Relaxed structures from a DFT study of the gas-phase reaction MoO2Br2 + Si(NH2)(OSiH3)3 → MoO2(NHSi(OSiH3)3)Br + HBr; second reactant: a molecular model of an amino group on oxide, surface modeled: silicon oxynitride

They can include metastable forms and fragments. Learned potentials proposed many of the starting structures.

A free molecule (1 Br, 10 H, 1 Mo, 1 N, 5 O and 4 Si atoms, singlet), relaxed in ωB97X-D3(BJ):
22
pbc="F F F"
Mo 0.503 -2.379 1.453
Br 0.119 -4.265 0.003
N -0.879 -1.043 1.36
H -1.536 -0.874 2.109
Si -0.699 -0.004 0.003
O 0.179 -0.955 -0.976
Si 1.541 -0.9 -1.918
H 1.125 -0.564 -3.302
H 2.174 -2.235 -1.884
H 2.463 0.143 -1.412
O -2.124 0.403 -0.63
Si -2.761 1.756 -1.328
H -4.063 1.38 -1.925
H -1.843 2.258 -2.381
H -2.959 2.805 -0.298
O 0.11 1.355 0.359
Si 1.29 1.823 1.417
H 1.096 3.269 1.681
H 1.148 1.057 2.68
H 2.625 1.588 0.823
O 0.496 -2.939 3.017
O 1.996 -1.681 1.151
